Relaxed point defects in Sc7Ir8K15O30 (C2/m)

Each is one defect in a periodic cell, named by the atoms that it adds and removes. Nearby atoms may have rearranged, and its site needn't be the most stable one. Unless it was free, the lattice is the bulk crystal's, which may come from another functional.

One O vacancy (Ir24K45O89Sc21, charge +2), loosely relaxed in r2SCAN:
179
Lattice="0 -9.7464 0 11.6822 -4.8732 0.0257 -4.1775 0 20.9236" pbc="T T T"
Sc 0.024 -9.749 -0.001
Sc 11.553 -11.545 0.149
Sc 11.552 -7.948 0.15
O 6.784 -11.373 0.408
O 6.784 -8.119 0.408
O 6.769 -4.873 0.404
K 3.111 -8.141 0.733
K 3.112 -1.607 0.734
K 3.162 -4.875 0.756
O 10.762 -9.748 0.938
O 10.624 -13.029 1.045
O 10.621 -6.466 1.045
Ir 5.957 -9.746 1.429
Ir 5.949 -6.499 1.43
Ir 5.949 -3.246 1.43
O 1.211 -6.506 1.714
O 1.212 -3.244 1.713
O 1.195 -9.748 1.775
K 8.77 -11.359 2.159
K 8.77 -8.133 2.159
K 8.776 -4.873 2.151
O 5.127 -11.368 2.443
O 5.126 -8.124 2.443
O 5.119 -4.873 2.444
Sc 0.235 -4.874 2.789
Sc 0.23 -8.145 2.854
Sc 0.229 -1.604 2.852
O 6.999 -9.746 3.239
O 6.997 -6.498 3.233
O 6.997 -3.247 3.233
K 3.338 -9.747 3.532
K 3.332 -6.506 3.532
K 3.332 -3.24 3.533
O 10.911 -11.367 3.785
O 10.91 -8.128 3.785
O 10.904 -4.874 3.819
Ir 6.173 -11.37 4.259
Ir 6.172 -8.121 4.259
Ir 6.172 -4.873 4.257
O 1.435 -8.123 4.539
O 1.437 -4.873 4.52
O 1.433 -1.624 4.539
K 9.01 -12.994 4.946
K 9.015 -9.746 4.949
K 9.01 -6.498 4.947
O 5.351 -9.746 5.275
O 5.349 -6.497 5.273
O 5.35 -3.249 5.273
Sc 0.438 -9.746 5.599
Sc 0.439 -6.49 5.569
Sc 0.438 -3.258 5.569
O 7.216 -11.37 6.065
O 7.216 -8.121 6.065
O 7.215 -4.873 6.063
K 3.557 -11.37 6.324
K 3.558 -8.122 6.325
K 3.557 -4.873 6.319
O -0.564 -4.874 6.547
O -0.563 -8.119 6.554
O -0.564 -1.628 6.553
Ir 6.393 -12.994 7.096
Ir 6.394 -9.746 7.097
Ir 6.393 -6.497 7.096
O 1.663 -9.746 7.307
O 1.661 -6.495 7.298
O 1.66 -3.251 7.298
K 9.222 -11.37 7.744
K 9.222 -8.122 7.744
K 9.221 -4.872 7.743
O 5.558 -11.371 8.113
O 5.558 -8.121 8.114
O 5.558 -4.873 8.112
Sc 0.653 -8.117 8.315
Sc 0.654 -4.872 8.31
Sc 0.652 -1.629 8.314
O 7.456 -12.994 8.902
O 7.456 -9.746 8.904
O 7.456 -6.497 8.902
K 3.724 -9.746 9.105
K 3.724 -6.496 9.103
K 3.725 -3.25 9.103
O -0.328 -9.746 9.272
O -0.329 -6.496 9.273
O -0.33 -3.25 9.273
Ir 6.613 -11.371 9.919
Ir 6.613 -8.122 9.919
Ir 6.613 -4.873 9.917
O 1.835 -8.121 10.068
O 1.834 -4.873 10.067
O 1.835 -1.625 10.067
K -2.081 -8.122 10.456
K -2.082 -4.873 10.456
K -2.082 -1.623 10.456
O 5.669 -12.995 10.876
O 5.67 -9.746 10.877
O 5.669 -6.496 10.876
Ir 0.896 -9.746 11.026
Ir 0.897 -6.497 11.026
Ir 0.897 -3.249 11.026
O 7.843 -11.372 11.674
O 7.843 -8.121 11.675
O 7.847 -4.873 11.672
K 3.779 -11.371 11.833
K 3.78 -8.122 11.834
K 3.778 -4.873 11.835
O 0.056 -8.122 12.048
O 0.057 -4.873 12.047
O 0.056 -1.624 12.047
Sc 6.856 -13.003 12.613
Sc 6.859 -9.747 12.617
Sc 6.856 -6.49 12.614
O 1.952 -9.746 12.835
O 1.954 -6.498 12.836
O 1.953 -3.249 12.836
K -1.707 -9.748 13.199
K -1.706 -6.496 13.192
K -1.706 -3.25 13.192
O 5.852 -11.38 13.641
O 5.852 -8.113 13.642
O 5.858 -4.873 13.651
Ir 1.118 -8.122 13.852
Ir 1.119 -4.873 13.851
Ir 1.119 -1.625 13.852
O 8.078 -12.994 14.396
O 8.063 -9.748 14.392
O 8.077 -6.501 14.396
K 3.944 -9.746 14.609
K 3.951 -6.495 14.623
K 3.952 -3.252 14.623
O 0.297 -9.746 14.886
O 0.294 -6.498 14.882
O 0.294 -3.249 14.882
Sc 7.078 -11.403 15.328
Sc 7.079 -8.093 15.328
Sc 7.074 -4.875 15.387
O 2.16 -11.374 15.681
O 2.161 -8.119 15.68
O 2.156 -4.873 15.683
K -1.496 -8.124 15.99
K -1.508 -4.875 15.976
K -1.496 -1.622 15.992
O 6.095 -12.988 16.422
O 6.007 -9.748 16.37
O 6.095 -6.508 16.424
Ir 1.337 -9.747 16.694
Ir 1.328 -6.497 16.692
Ir 1.328 -3.25 16.692
O -3.373 -9.748 17.159
O -3.387 -6.452 17.16
O -3.386 -3.295 17.16
K 4.15 -11.394 17.426
K 4.151 -8.099 17.427
K 4.187 -4.874 17.421
O 0.504 -11.366 17.716
O 0.504 -8.127 17.716
O 0.485 -4.874 17.713
Sc 7.144 -9.746 17.961
Sc 7.309 -12.993 18.154
Sc 7.309 -6.502 18.155
O 2.389 -9.746 18.513
O 2.37 -6.49 18.51
O 2.37 -3.257 18.51
K -1.28 -9.746 18.834
K -1.237 -6.542 18.788
K -1.237 -3.207 18.789
O 6.388 -11.303 19.21
O 6.389 -8.192 19.211
O 6.317 -4.874 19.186
Ir 1.554 -11.369 19.526
Ir 1.554 -8.124 19.526
Ir 1.535 -4.873 19.525
O -3.179 -8.097 19.959
O -3.177 -1.653 19.959
K 4.37 -13.006 20.222
K 4.411 -9.746 20.242
K 4.37 -6.485 20.222
O 0.731 -9.747 20.543
O 0.709 -6.503 20.544
O 0.71 -3.243 20.544

One O vacancy (Ir24K45O89Sc21, charge +1, atomic moments summing to 0.5 μB), loosely relaxed in r2SCAN:
179
Lattice="0 -9.7464 0 11.6822 -4.8732 0.0257 -4.1775 0 20.9236" pbc="T T T"
Sc 11.617 -11.469 0.096
Sc 11.619 -8.023 0.096
O 6.784 -11.371 0.409
O 6.784 -8.122 0.409
O 6.778 -4.873 0.407
K 3.102 -8.128 0.719
K 3.125 -4.872 0.735
K 3.103 -1.619 0.719
O 10.659 -12.997 1.032
O 10.729 -9.746 0.983
O 10.659 -6.496 1.032
Ir 5.953 -9.747 1.427
Ir 5.95 -6.499 1.426
Ir 5.95 -3.247 1.426
O 1.202 -9.746 1.778
O 1.209 -6.51 1.759
O 1.209 -3.237 1.76
K 8.786 -11.364 2.145
K 8.785 -8.129 2.144
K 8.793 -4.873 2.135
O 5.123 -11.37 2.442
O 5.123 -8.123 2.442
O 5.122 -4.873 2.443
Sc 0.225 -8.134 2.825
Sc 0.228 -4.874 2.785
Sc 0.225 -1.612 2.826
O 7 -9.746 3.236
O 7 -6.498 3.233
O 7 -3.248 3.233
K 3.326 -9.746 3.52
K 3.324 -6.502 3.522
K 3.325 -3.245 3.525
O 10.9 -11.368 3.805
O 10.9 -8.125 3.805
O 10.897 -4.873 3.821
Ir 6.173 -11.37 4.256
Ir 6.172 -8.122 4.256
Ir 6.173 -4.873 4.256
O 1.432 -8.123 4.545
O 1.434 -4.873 4.536
O 1.431 -1.624 4.545
K 9.013 -12.995 4.94
K 9.015 -9.746 4.942
K 9.013 -6.497 4.941
O 5.345 -9.746 5.271
O 5.346 -6.497 5.27
O 5.346 -3.249 5.27
Sc 0.433 -9.745 5.578
Sc 0.434 -6.492 5.56
Sc 0.433 -3.255 5.56
O 7.217 -11.371 6.064
O 7.216 -8.121 6.064
O 7.217 -4.873 6.064
K 3.551 -11.37 6.315
K 3.553 -8.122 6.316
K 3.552 -4.873 6.314
O -0.569 -8.121 6.558
O -0.569 -4.874 6.554
O -0.569 -1.626 6.558
Ir 6.391 -12.995 7.093
Ir 6.391 -9.746 7.092
Ir 6.391 -6.497 7.093
O 1.663 -9.746 7.306
O 1.662 -6.496 7.302
O 1.662 -3.251 7.302
K 9.223 -11.371 7.74
K 9.223 -8.122 7.74
K 9.223 -4.872 7.74
O 5.556 -11.371 8.111
O 5.556 -8.122 8.112
O 5.556 -4.873 8.111
Sc 0.652 -8.119 8.305
Sc 0.652 -4.872 8.302
Sc 0.65 -1.627 8.304
O 7.456 -12.995 8.9
O 7.455 -9.746 8.9
O 7.456 -6.498 8.9
K 3.724 -9.747 9.105
K 3.725 -6.497 9.104
K 3.725 -3.249 9.104
O -0.329 -9.747 9.273
O -0.331 -6.497 9.273
O -0.332 -3.249 9.273
Ir 6.614 -11.371 9.92
Ir 6.613 -8.122 9.92
Ir 6.614 -4.873 9.919
O 1.834 -8.122 10.066
O 1.833 -4.873 10.066
O 1.834 -1.625 10.066
K -2.084 -8.122 10.458
K -2.085 -4.873 10.457
K -2.085 -1.623 10.458
O 5.673 -12.995 10.878
O 5.673 -9.746 10.879
O 5.673 -6.497 10.878
Ir 0.896 -9.747 11.026
Ir 0.896 -6.497 11.025
Ir 0.895 -3.249 11.025
O 7.842 -11.371 11.673
O 7.841 -8.122 11.674
O 7.844 -4.873 11.673
K 3.781 -11.37 11.838
K 3.782 -8.123 11.838
K 3.781 -4.873 11.838
O 0.054 -8.122 12.048
O 0.054 -4.873 12.047
O 0.054 -1.624 12.048
Sc 6.857 -13 12.632
Sc 6.859 -9.747 12.634
Sc 6.856 -6.493 12.632
O 1.953 -9.747 12.836
O 1.953 -6.498 12.836
O 1.952 -3.249 12.836
K -1.712 -9.747 13.205
K -1.711 -6.496 13.201
K -1.711 -3.25 13.201
O 5.848 -11.376 13.641
O 5.848 -8.118 13.641
O 5.852 -4.874 13.644
Ir 1.118 -8.122 13.855
Ir 1.117 -4.873 13.854
Ir 1.118 -1.625 13.855
O 8.079 -12.994 14.391
O 8.071 -9.748 14.389
O 8.078 -6.501 14.392
K 3.955 -9.746 14.626
K 3.955 -6.495 14.63
K 3.956 -3.252 14.63
O 0.294 -9.746 14.886
O 0.291 -6.498 14.883
O 0.291 -3.249 14.883
Sc 7.079 -11.393 15.361
Sc 7.079 -8.103 15.361
Sc 7.072 -4.875 15.395
O 2.163 -11.373 15.679
O 2.164 -8.12 15.679
O 2.159 -4.873 15.68
K -1.502 -8.124 16.003
K -1.51 -4.874 16.003
K -1.502 -1.623 16.005
O 6.083 -12.995 16.41
O 6.051 -9.749 16.4
O 6.083 -6.501 16.41
Ir 1.338 -9.747 16.694
Ir 1.331 -6.497 16.694
Ir 1.331 -3.25 16.693
O -3.382 -9.747 17.145
O -3.394 -6.482 17.135
O -3.395 -3.267 17.136
K 4.169 -11.384 17.431
K 4.17 -8.111 17.433
K 4.188 -4.874 17.428
O 0.507 -11.367 17.715
O 0.507 -8.126 17.716
O 0.497 -4.873 17.715
Sc 7.214 -9.748 18.055
Sc 7.301 -12.993 18.162
Sc 7.302 -6.501 18.162
O 2.388 -9.747 18.511
O 2.378 -6.495 18.508
O 2.378 -3.253 18.507
K -1.287 -9.746 18.828
K -1.272 -6.524 18.802
K -1.271 -3.221 18.803
O 6.341 -11.336 19.196
O 6.343 -8.159 19.196
O 6.3 -4.874 19.18
Ir 1.555 -11.371 19.525
Ir 1.555 -8.123 19.525
Ir 1.546 -4.874 19.524
O -3.18 -8.121 19.938
O -3.179 -1.625 19.938
K 4.386 -13 20.229
K 4.416 -9.747 20.243
K 4.387 -6.492 20.23
O 0.727 -9.747 20.542
O 0.717 -6.5 20.542
O 0.717 -3.247 20.542
Sc -4.163 -9.747 20.919

One Sc vacancy (Ir24K45O90Sc20, charge -3), relaxed in r2SCAN:
179
Lattice="0 -9.7464 0 11.6822 -4.8732 0.0257 -4.1775 0 20.9236" pbc="T T T"
Sc 0 -6.565 0
Sc 0.001 -3.178 0.001
O 6.786 -11.375 0.408
O 6.786 -8.117 0.408
O 6.778 -4.872 0.409
K 2.982 -8.179 0.667
K 3.065 -4.874 0.667
K 2.983 -1.565 0.668
O 10.701 -9.747 1.06
O 10.6 -12.772 1.178
O 10.601 -6.718 1.179
Ir 5.947 -9.746 1.42
Ir 5.948 -6.498 1.419
Ir 5.947 -3.248 1.42
O 1.26 -6.492 1.789
O 1.26 -3.254 1.789
O 1.334 -9.744 2.041
K 8.908 -4.872 2.041
K 8.796 -11.315 2.16
K 8.797 -8.175 2.16
O 5.113 -11.37 2.433
O 5.113 -8.122 2.433
O 5.113 -4.873 2.436
Sc 0.209 -8.163 2.675
Sc 0.206 -4.873 2.734
Sc 0.212 -1.578 2.678
O 6.98 -9.745 3.243
O 6.999 -6.494 3.226
O 6.999 -3.252 3.226
K 3.298 -6.512 3.483
K 3.297 -3.232 3.481
K 3.337 -9.746 3.566
O 10.902 -11.337 3.872
O 10.902 -8.157 3.871
O 10.865 -4.873 3.852
Ir 6.165 -11.374 4.244
Ir 6.165 -8.118 4.245
Ir 6.17 -4.873 4.239
O 1.447 -8.107 4.626
O 1.464 -4.872 4.582
O 1.446 -1.638 4.625
K 9.039 -12.992 4.897
K 9.036 -9.746 4.936
K 9.04 -6.501 4.895
O 5.348 -9.746 5.277
O 5.339 -6.494 5.264
O 5.339 -3.251 5.264
Sc 0.439 -9.745 5.5
Sc 0.438 -6.5 5.507
Sc 0.436 -3.245 5.507
O 7.22 -11.373 6.056
O 7.22 -8.119 6.057
O 7.22 -4.873 6.054
K 3.535 -11.376 6.303
K 3.537 -8.116 6.305
K 3.534 -4.872 6.287
O -0.585 -8.123 6.593
O -0.576 -4.873 6.602
O -0.586 -1.623 6.593
Ir 6.39 -12.996 7.08
Ir 6.395 -9.746 7.083
Ir 6.389 -6.496 7.08
O 1.674 -9.747 7.336
O 1.679 -6.494 7.349
O 1.68 -3.251 7.349
K 9.236 -11.373 7.728
K 9.236 -8.119 7.729
K 9.235 -4.872 7.721
O 5.55 -11.37 8.099
O 5.55 -8.122 8.1
O 5.547 -4.873 8.098
Sc 0.649 -8.121 8.278
Sc 0.652 -4.871 8.282
Sc 0.649 -1.626 8.277
O 7.458 -12.996 8.889
O 7.461 -9.746 8.892
O 7.457 -6.496 8.889
K 3.717 -9.746 9.102
K 3.72 -6.495 9.107
K 3.72 -3.251 9.107
O -0.331 -9.747 9.293
O -0.333 -6.499 9.295
O -0.335 -3.246 9.296
Ir 6.613 -11.371 9.914
Ir 6.613 -8.121 9.914
Ir 6.612 -4.873 9.913
O 1.828 -8.122 10.08
O 1.829 -4.872 10.085
O 1.828 -1.624 10.079
K -2.088 -8.126 10.461
K -2.089 -4.873 10.462
K -2.089 -1.62 10.462
O 5.677 -12.995 10.87
O 5.676 -9.747 10.865
O 5.677 -6.497 10.869
Ir 0.893 -9.747 11.035
Ir 0.892 -6.498 11.035
Ir 0.892 -3.248 11.035
O 7.84 -11.373 11.654
O 7.838 -8.12 11.654
O 7.837 -4.872 11.656
K 3.785 -11.369 11.842
K 3.786 -8.124 11.843
K 3.788 -4.873 11.847
O 0.048 -8.123 12.06
O 0.045 -4.873 12.057
O 0.047 -1.623 12.06
Sc 6.856 -12.994 12.672
Sc 6.853 -9.748 12.667
Sc 6.856 -6.497 12.672
O 1.955 -6.497 12.849
O 1.954 -3.249 12.849
O 1.957 -9.746 12.851
K -1.73 -9.747 13.228
K -1.731 -6.5 13.22
K -1.731 -3.247 13.221
O 5.826 -11.368 13.6
O 5.826 -8.124 13.601
O 5.831 -4.873 13.613
Ir 1.116 -8.123 13.869
Ir 1.11 -4.873 13.866
Ir 1.115 -1.623 13.869
O 8.081 -9.746 14.347
O 8.091 -12.996 14.356
O 8.09 -6.497 14.356
K 3.969 -6.502 14.646
K 3.97 -3.243 14.645
K 3.971 -9.747 14.663
O 0.285 -9.746 14.895
O 0.285 -6.501 14.892
O 0.284 -3.246 14.893
Sc 7.068 -11.374 15.442
Sc 7.068 -8.119 15.442
Sc 7.067 -4.873 15.45
O 2.165 -11.368 15.685
O 2.166 -8.125 15.685
O 2.157 -4.873 15.672
K -1.532 -4.874 16.013
K -1.534 -8.118 16.054
K -1.534 -1.627 16.052
O 6.059 -12.981 16.322
O 6.059 -6.512 16.325
O 6.041 -9.747 16.366
Ir 1.335 -9.746 16.71
Ir 1.34 -6.501 16.704
Ir 1.34 -3.246 16.705
O -3.359 -9.745 17.096
O -3.398 -6.464 17.079
O -3.396 -3.283 17.078
K 4.169 -4.872 17.384
K 4.208 -11.387 17.468
K 4.207 -8.107 17.466
O 0.506 -11.367 17.723
O 0.507 -8.125 17.723
O 0.525 -4.873 17.706
Sc 7.3 -9.745 18.216
Sc 7.294 -13.039 18.275
Sc 7.295 -6.454 18.272
O 2.392 -9.746 18.513
O 2.392 -6.497 18.516
O 2.391 -3.249 18.516
K -1.292 -6.443 18.788
K -1.291 -3.304 18.789
K -1.403 -9.747 18.909
O 6.171 -4.874 18.909
O 6.245 -11.365 19.161
O 6.245 -8.126 19.16
Ir 1.558 -11.371 19.53
Ir 1.558 -8.121 19.53
Ir 1.558 -4.873 19.529
O -3.095 -7.9 19.771
O -3.095 -1.847 19.772
O -3.196 -4.872 19.889
K 4.522 -13.053 20.282
K 4.44 -9.745 20.282
K 4.523 -6.439 20.282
O 0.727 -9.746 20.54
O 0.72 -6.502 20.541
O 0.719 -3.243 20.541

One interstitial K atom (Ir24K46O90Sc21, charge +1), loosely relaxed in r2SCAN:
181
Lattice="0 -9.7464 0 11.6822 -4.8732 0.0257 -4.1775 0 20.9236" pbc="T T T"
O 6.781 -11.371 0.395
O 6.783 -8.129 0.393
O 6.782 -4.866 0.394
K 3.06 -8.244 0.53
K 3.058 -4.752 0.533
K 3.091 -1.626 0.71
O 10.639 -13.012 1.01
O 10.64 -9.728 1.009
O 10.673 -6.497 1.024
Ir 5.957 -9.755 1.414
Ir 5.987 -6.498 1.412
Ir 5.956 -3.24 1.414
O 1.108 -6.498 1.711
O 1.201 -9.734 1.768
O 1.201 -3.26 1.766
K 8.779 -11.371 2.109
K 8.788 -8.114 2.113
K 8.788 -4.878 2.114
O 5.12 -11.371 2.44
O 5.148 -8.135 2.42
O 5.147 -4.861 2.42
Sc 0.158 -8.142 2.745
K 3.32 -6.501 2.709
Sc 0.159 -4.854 2.745
Sc 0.193 -1.624 2.758
O 6.989 -9.743 3.228
O 6.999 -6.497 3.241
O 6.989 -3.252 3.228
K 3.309 -9.732 3.507
K 3.309 -3.265 3.507
O 10.823 -11.371 3.816
O 10.862 -8.105 3.802
O 10.863 -4.891 3.803
Ir 6.177 -11.37 4.248
Ir 6.168 -8.121 4.259
Ir 6.168 -4.873 4.259
O 1.351 -8.151 4.512
O 1.349 -4.842 4.51
O 1.414 -1.625 4.551
K 8.974 -13.019 4.925
K 8.974 -9.723 4.925
K 9.002 -6.497 4.937
K 2.986 -6.491 5.213
O 5.363 -9.758 5.279
O 5.404 -6.497 5.309
O 5.364 -3.236 5.279
Sc 0.397 -9.76 5.535
Sc 0.395 -3.238 5.534
Sc 0.225 -6.499 5.551
O 7.222 -11.37 6.068
O 7.214 -8.122 6.078
O 7.215 -4.873 6.078
K 3.508 -11.37 6.272
O -0.616 -8.114 6.567
O -0.617 -4.881 6.567
O -0.602 -1.624 6.56
K 3.679 -8.497 6.665
K 3.681 -4.492 6.671
Ir 6.419 -12.987 7.116
Ir 6.418 -9.753 7.115
Ir 6.415 -6.497 7.128
O 1.618 -9.771 7.319
O 1.651 -6.496 7.316
O 1.617 -3.224 7.32
K 9.207 -11.37 7.777
K 9.223 -8.123 7.758
K 9.223 -4.873 7.757
O 5.555 -11.371 8.123
O 5.605 -8.128 8.168
O 5.606 -4.866 8.168
Sc 0.639 -8.121 8.319
Sc 0.638 -4.871 8.318
Sc 0.619 -1.624 8.313
O 7.469 -12.987 8.925
O 7.468 -9.753 8.925
O 7.479 -6.497 8.935
K 3.732 -9.794 9.246
K 3.738 -6.496 9.154
O -0.342 -9.737 9.293
O -0.333 -6.498 9.286
O -0.343 -3.256 9.294
K 3.733 -3.198 9.25
Ir 6.618 -11.37 9.947
Ir 6.644 -8.123 9.961
Ir 6.645 -4.87 9.961
O 1.844 -8.125 10.066
O 1.843 -4.869 10.066
O 1.825 -1.624 10.082
K -2.085 -8.122 10.486
K -2.085 -4.874 10.486
K -2.082 -1.623 10.49
O 5.696 -12.995 10.913
O 5.695 -9.746 10.912
O 5.701 -6.497 10.904
Ir 0.896 -9.745 11.038
Ir 0.905 -6.497 11.033
Ir 0.896 -3.249 11.037
O 7.842 -11.37 11.684
O 7.856 -8.122 11.706
O 7.857 -4.872 11.707
K 3.798 -11.37 11.912
K 3.798 -8.112 11.874
K 3.799 -4.883 11.875
O 0.06 -8.116 12.052
O 0.06 -4.878 12.051
O 0.057 -1.624 12.056
Sc 6.87 -12.996 12.681
Sc 6.87 -9.745 12.68
Sc 6.873 -6.497 12.679
O 1.961 -9.744 12.842
O 1.962 -6.497 12.842
O 1.961 -3.25 12.842
K -1.709 -9.744 13.222
K -1.714 -6.497 13.217
K -1.71 -3.251 13.222
O 5.849 -11.37 13.659
O 5.849 -8.122 13.655
O 5.849 -4.873 13.655
Ir 1.122 -8.12 13.858
Ir 1.123 -4.874 13.857
Ir 1.123 -1.625 13.859
O 8.087 -12.993 14.401
O 8.087 -9.747 14.401
O 8.087 -6.497 14.402
K 3.964 -9.741 14.661
K 3.964 -6.496 14.657
K 3.965 -3.254 14.661
O 0.298 -9.745 14.883
O 0.295 -6.497 14.884
O 0.296 -3.25 14.883
Sc 7.075 -11.369 15.411
Sc 7.077 -8.121 15.411
Sc 7.077 -4.874 15.411
O 2.164 -11.371 15.68
O 2.161 -8.119 15.682
O 2.16 -4.875 15.682
K -1.507 -8.121 16.008
K -1.507 -4.875 16.009
K -1.504 -1.623 16
O 6.071 -12.997 16.4
O 6.071 -9.744 16.4
O 6.074 -6.497 16.404
Ir 1.335 -9.745 16.692
Ir 1.331 -6.498 16.696
Ir 1.335 -3.25 16.692
O -3.388 -9.747 17.133
O -3.391 -6.497 17.135
O -3.388 -3.247 17.133
K 4.183 -11.37 17.429
K 4.186 -8.118 17.436
K 4.186 -4.878 17.436
O 0.51 -11.371 17.707
O 0.5 -8.123 17.712
O 0.5 -4.872 17.712
Sc 7.281 -12.996 18.157
Sc 7.282 -9.745 18.156
Sc 7.288 -6.497 18.159
O 2.383 -9.739 18.5
O 2.375 -6.498 18.508
O 2.383 -3.256 18.499
K -1.298 -9.767 18.775
K -1.303 -6.498 18.793
K -1.299 -3.229 18.776
O 6.265 -11.37 19.15
O 6.281 -8.114 19.167
O 6.28 -4.88 19.168
Ir 1.562 -11.371 19.507
Ir 1.548 -8.123 19.514
Ir 1.548 -4.873 19.514
O -3.199 -8.122 19.895
O -3.199 -4.872 19.896
O -3.174 -1.623 19.913
K 4.396 -12.995 20.222
K 4.397 -9.746 20.222
K 4.404 -6.497 20.229
O 0.734 -9.761 20.524
O 0.733 -3.235 20.524
O 0.716 -6.498 20.551
Sc 7.455 -11.371 20.914
Sc 7.479 -8.117 20.922
Sc 7.479 -4.876 20.923

One interstitial Sc atom (Ir24K45O90Sc22, charge +3), loosely relaxed in r2SCAN:
181
Lattice="0 -9.7464 0 11.6822 -4.8732 0.0257 -4.1775 0 20.9236" pbc="T T T"
O 6.767 -11.368 0.385
O 6.77 -8.122 0.391
O 6.768 -4.875 0.386
K 3.111 -8.121 0.665
K 3.114 -4.876 0.659
K 3.114 -1.621 0.659
O 10.681 -12.995 1.019
O 10.683 -9.735 1.003
O 10.685 -6.506 1.005
Ir 5.942 -9.746 1.397
Ir 5.943 -6.497 1.397
Ir 5.948 -3.249 1.396
O 1.22 -3.248 1.749
O 1.198 -9.738 1.781
O 1.196 -6.504 1.779
K 8.772 -11.365 2.055
K 8.791 -8.12 2.067
K 8.775 -4.878 2.058
O 5.128 -11.375 2.428
O 5.121 -8.122 2.43
O 5.129 -4.869 2.428
Sc 0.194 -8.122 2.631
Sc 0.193 -4.829 2.635
Sc 0.196 -1.665 2.639
O 7.003 -9.744 3.194
O 7.003 -6.499 3.195
O 7.018 -3.249 3.194
K 3.332 -9.767 3.468
K 3.333 -6.476 3.468
K 3.336 -3.25 3.477
O 10.81 -11.346 3.755
O 10.909 -8.121 3.795
O 10.819 -4.896 3.763
Ir 6.2 -11.382 4.217
Ir 6.196 -8.122 4.212
Ir 6.201 -4.862 4.218
O 1.462 -8.113 4.558
O 1.392 -4.872 4.551
O 1.396 -1.629 4.554
K 8.972 -12.996 4.91
K 8.934 -9.7 4.888
K 8.937 -6.542 4.889
O 5.4 -9.781 5.236
O 5.399 -6.463 5.237
O 5.372 -3.249 5.242
Sc 0.168 -6.239 5.348
Sc 0.177 -10.012 5.363
Sc 0.421 -3.252 5.52
O 7.241 -11.378 6.05
O 7.228 -8.122 6.054
O 7.241 -4.866 6.051
K 3.579 -11.402 6.302
K 4.055 -8.123 6.324
K 3.579 -4.845 6.302
Sc 1.578 -8.115 6.493
O -0.611 -4.852 6.549
O -0.389 -8.116 6.596
O -0.614 -1.65 6.553
Ir 6.405 -12.995 7.08
Ir 6.435 -9.763 7.094
Ir 6.435 -6.481 7.094
O 1.625 -3.25 7.336
O 1.747 -9.78 7.428
O 1.758 -6.464 7.447
K 9.206 -11.378 7.757
K 9.202 -8.125 7.755
K 9.205 -4.865 7.757
O 5.572 -11.372 8.098
O 5.629 -8.122 8.145
O 5.573 -4.872 8.098
Sc 0.649 -4.82 8.376
Sc 0.649 -1.684 8.378
O 7.451 -12.995 8.894
O 7.473 -9.759 8.905
Sc 0.485 -8.123 8.87
O 7.474 -6.486 8.904
K 3.756 -3.249 9.127
K 3.79 -9.758 9.18
K 3.794 -6.486 9.185
O -0.358 -3.25 9.284
O -0.415 -9.828 9.36
O -0.416 -6.419 9.36
Ir 6.616 -11.373 9.932
Ir 6.649 -8.122 9.949
Ir 6.616 -4.871 9.931
O 1.832 -4.877 10.1
O 1.833 -1.62 10.1
O 1.925 -8.123 10.23
K 9.531 -9.715 10.542
K 9.53 -6.531 10.542
K 9.467 -12.995 10.574
O 5.679 -12.995 10.882
O 5.707 -9.742 10.893
O 5.709 -6.502 10.894
Ir 0.89 -9.763 11.091
Ir 0.89 -6.482 11.092
Ir 0.884 -3.249 11.053
O 7.808 -11.369 11.689
O 7.821 -8.123 11.714
O 7.807 -4.874 11.689
K 3.805 -11.374 11.878
K 3.862 -8.122 11.938
K 3.805 -4.87 11.879
O 0.031 -4.87 12.05
O 0.031 -1.628 12.049
O 0.034 -8.123 12.075
Sc 6.829 -12.994 12.69
Sc 6.851 -9.749 12.697
Sc 6.851 -6.496 12.697
O 1.956 -9.744 12.848
O 1.956 -6.501 12.848
O 1.941 -3.249 12.837
K -1.744 -9.752 13.242
K -1.742 -6.493 13.244
K -1.737 -3.25 13.248
O 5.826 -11.371 13.66
O 5.841 -8.122 13.673
O 5.827 -4.872 13.659
Ir 1.114 -8.122 13.879
Ir 1.109 -4.871 13.869
Ir 1.108 -1.626 13.869
O 8.064 -12.995 14.39
O 8.073 -9.751 14.4
O 8.073 -6.493 14.401
K 3.955 -9.751 14.678
K 3.955 -6.494 14.677
K 3.947 -3.25 14.666
O 0.285 -9.746 14.882
O 0.286 -6.499 14.883
O 0.283 -3.249 14.88
Sc 7.064 -11.372 15.411
Sc 7.068 -8.122 15.414
Sc 7.063 -4.871 15.411
O 2.148 -11.372 15.672
O 2.156 -8.122 15.68
O 2.148 -4.872 15.673
K -1.516 -8.122 16.016
K -1.514 -4.874 16.021
K -1.514 -1.623 16.02
O 6.068 -12.995 16.407
O 6.07 -9.748 16.407
O 6.07 -6.496 16.408
Ir 1.326 -9.748 16.691
Ir 1.327 -6.497 16.692
Ir 1.324 -3.249 16.69
O -3.399 -9.744 17.132
O -3.399 -6.5 17.133
O -3.396 -3.248 17.134
K 4.174 -11.371 17.432
K 4.177 -8.122 17.434
K 4.175 -4.872 17.433
O 0.499 -11.371 17.704
O 0.503 -8.122 17.706
O 0.499 -4.873 17.704
Sc 7.283 -12.996 18.14
Sc 7.286 -9.748 18.134
Sc 7.286 -6.494 18.134
O 2.373 -9.746 18.496
O 2.374 -6.498 18.496
O 2.372 -3.249 18.494
K -1.291 -9.745 18.795
K -1.291 -6.5 18.795
K -1.291 -3.248 18.795
O 6.287 -11.371 19.172
O 6.286 -8.121 19.164
O 6.286 -4.872 19.174
Ir 1.544 -11.37 19.504
Ir 1.547 -8.122 19.507
Ir 1.545 -4.874 19.504
O -3.182 -8.121 19.909
O -3.179 -4.877 19.902
O -3.179 -1.62 19.903
K 4.387 -12.995 20.211
K 4.388 -9.745 20.209
K 4.389 -6.498 20.21
O 0.716 -9.746 20.522
O 0.717 -6.498 20.523
O 0.717 -3.249 20.522
Sc 7.498 -8.121 20.845
Sc 7.499 -11.368 20.867
Sc 7.5 -4.874 20.868
